Relaxed structures from a DFT study of the reaction HCOOH* + Cl* → HCOO* + HCl* on Mo(110) precovered with 8.0 Cl per nm²

They can include metastable forms and reference structures, such as a clean host or a free molecule. Learned potentials proposed many of the starting structures, and made any amorphous part.

A slab (Cl9Mo64), relaxed in rev-vdW-DF2 with the first 32 atoms held:
73
Lattice="10.9074 0 0 -3.6358 10.2836 0 0 0 25" pbc="T T F"
Mo 0 0 6
Mo 2.727 0 6
Mo 5.454 0 6
Mo 8.181 0 6
Mo -0.909 2.571 6
Mo 1.818 2.571 6
Mo 4.545 2.571 6
Mo 7.272 2.571 6
Mo -1.818 5.142 6
Mo 0.909 5.142 6
Mo 3.636 5.142 6
Mo 6.363 5.142 6
Mo -2.727 7.713 6
Mo 0 7.713 6
Mo 2.727 7.713 6
Mo 5.454 7.713 6
Mo 0.909 1.285 8.226
Mo 3.636 1.285 8.226
Mo 6.363 1.285 8.226
Mo 9.089 1.285 8.226
Mo 0 3.856 8.226
Mo 2.727 3.856 8.226
Mo 5.454 3.856 8.226
Mo 8.181 3.856 8.226
Mo -0.909 6.427 8.226
Mo 1.818 6.427 8.226
Mo 4.545 6.427 8.226
Mo 7.272 6.427 8.226
Mo -1.818 8.998 8.226
Mo 0.909 8.998 8.226
Mo 3.636 8.998 8.226
Mo 6.363 8.998 8.226
Mo 2.744 0.002 10.442
Mo 8.167 0.01 10.425
Mo 4.555 2.565 10.403
Mo 6.366 5.125 10.443
Mo 9.083 5.132 10.447
Mo -2.714 7.702 10.396
Mo 0.006 7.722 10.448
Mo 10.901 0.011 10.487
Mo -0.901 2.583 10.505
Mo 1.81 2.576 10.513
Mo 7.282 2.559 10.452
Mo 3.629 5.148 10.512
Mo 0.878 5.164 10.464
Mo 2.716 7.702 10.506
Mo 5.44 7.715 10.488
Mo 1.831 10.277 10.453
Mo 0.962 1.233 12.61
Mo 3.784 1.333 12.65
Mo 6.356 1.293 12.592
Mo 5.462 3.706 12.65
Mo 8.134 3.917 12.563
Mo 2.574 3.966 12.642
Mo -0.867 6.394 12.643
Mo 4.61 6.396 12.612
Mo 7.33 6.574 12.61
Mo -1.942 8.89 12.611
Mo 0.832 9.025 12.565
Mo 6.258 9.071 12.608
Mo 9.094 1.236 12.726
Mo 3.683 9.013 12.725
Mo 0.023 3.819 12.769
Mo 1.861 6.417 12.768
Cl 2.446 0.202 14.434
Cl 6.068 5.345 14.439
Cl 7.428 0.535 14.636
Cl -0.288 1.962 14.613
Cl 3.814 3.086 14.574
Cl -1.454 4.823 14.571
Cl 3.505 7.334 14.611
Cl 0.422 7.468 14.571
Cl 7.434 8.243 14.619
